Relaxed crystal structures

Mg2PdH2 (I4/mmm), relaxed in r2SCAN:
{"group": "I4/mmm", "cell": {"a": 3.181, "c": 11.329}, "sites": [["Pd", "2a", 0, 0, 0], ["Mg", "4e", 0, 0, 0.3521], ["H", "4d", 0, 0.5, 0.25]]}

ScMgB2N (R3m), relaxed in r2SCAN:
{"group": "R3m", "cell": {"a": 3.115, "c": 18.533}, "sites": [["N", "3a", 0, 0, 0], ["Sc", "3a", 0, 0, 0.3947], ["Mg", "3a", 0, 0, 0.5963], ["B", "3a", 0, 0, 0.1644], ["B", "3a", 0, 0, 0.8303]]}

MgTi2NH (P3m1), relaxed in r2SCAN:
{"group": "P3m1", "cell": {"a": 3.013, "c": 7.569}, "sites": [["N", "1a", 0, 0, 0], ["Ti", "1b", "1/3", "2/3", 0.1583], ["H", "1c", "2/3", "1/3", 0.2757], ["Mg", "1a", 0, 0, 0.5191], ["Ti", "1c", "2/3", "1/3", 0.8543]]}

MgTi2NH (P3m1), relaxed in r2SCAN:
{"group": "P3m1", "cell": {"a": 3.011, "c": 8.23}, "sites": [["N", "1a", 0, 0, 0], ["Ti", "1b", "1/3", "2/3", 0.1436], ["H", "1c", "2/3", "1/3", 0.2487], ["Mg", "1b", "1/3", "2/3", 0.5675], ["Ti", "1c", "2/3", "1/3", 0.8657]]}

MgTi2NH (R3m), relaxed in r2SCAN:
{"group": "R3m", "cell": {"a": 3.024, "c": 22.023}, "sites": [["N", "3a", 0, 0, 0], ["Ti", "3a", 0, 0, 0.3874], ["H", "3a", 0, 0, 0.7635], ["Mg", "3a", 0, 0, 0.1721], ["Ti", "3a", 0, 0, 0.6165]]}

Mg2Ti2C (R-3m), relaxed in r2SCAN:
{"group": "R-3m", "cell": {"a": 3.105, "c": 29.966}, "sites": [["C", "3a", 0, 0, 0], ["Ti", "6c", 0, 0, 0.3706], ["Mg", "6c", 0, 0, 0.2112]]}

LiMgTi2N (P3m1), relaxed in PBEsol:
{"group": "P3m1", "cell": {"a": 3.021, "c": 9.793}, "sites": [["N", "1a", 0, 0, 0], ["Ti", "1b", "1/3", "2/3", 0.1108], ["Mg", "1c", "2/3", "1/3", 0.3648], ["Li", "1b", "1/3", "2/3", 0.6324], ["Ti", "1c", "2/3", "1/3", 0.8881]]}

MgTi2CdC (P3m1), relaxed in PBEsol:
{"group": "P3m1", "cell": {"a": 3.082, "c": 9.68}, "sites": [["C", "1a", 0, 0, 0], ["Ti", "1b", "1/3", "2/3", 0.115], ["Mg", "1c", "2/3", "1/3", 0.3745], ["Cd", "1b", "1/3", "2/3", 0.6361], ["Ti", "1c", "2/3", "1/3", 0.8856]]}

ScMg2NbC (P3m1), relaxed in r2SCAN:
{"group": "P3m1", "cell": {"a": 3.212, "c": 10.28}, "sites": [["C", "1a", 0, 0, 0], ["Sc", "1b", "1/3", "2/3", 0.1252], ["Mg", "1c", "2/3", "1/3", 0.3927], ["Mg", "1b", "1/3", "2/3", 0.6491], ["Nb", "1c", "2/3", "1/3", 0.8894]]}
